Relaxed point defects in NiMg2 (P6222)

Each is one defect in a periodic cell, named by the atoms that it adds and removes. Nearby atoms may have rearranged, and its site needn't be the most stable one. Unless it was free, the lattice is the bulk crystal's, which may come from another functional.

One interstitial H atom (HMg12Ni6), relaxed in r2SCAN with the lattice free:
19
Lattice="-2.5653 -4.5 -0.022 -5.1364 0.0034 -0.0045 -0.0116 -0.0584 -13.2157" pbc="T T T"
Mg -2.551 -0.061 -11.722
Ni -3.882 -2.287 -11.061
Ni -5.121 -0.119 -11.058
Mg -6.456 -2.348 -10.379
Mg -3.839 -3.838 -8.972
Mg -3.874 -0.815 -8.851
Mg -1.281 -2.216 -7.296
H -3.843 -3.819 -6.991
Ni -7.613 -4.493 -6.646
Ni -5.214 -4.497 -6.645
Mg -3.85 -2.21 -5.836
Mg -6.438 -3.738 -4.384
Mg -1.269 -0.746 -4.402
Mg -3.857 -2.258 -2.843
Ni -1.292 -2.246 -2.204
Ni -0.024 -0.014 -2.197
Mg -2.594 -0.006 -1.529
Mg -2.573 -3.045 -0.017
Mg -5.145 -1.491 -0.035
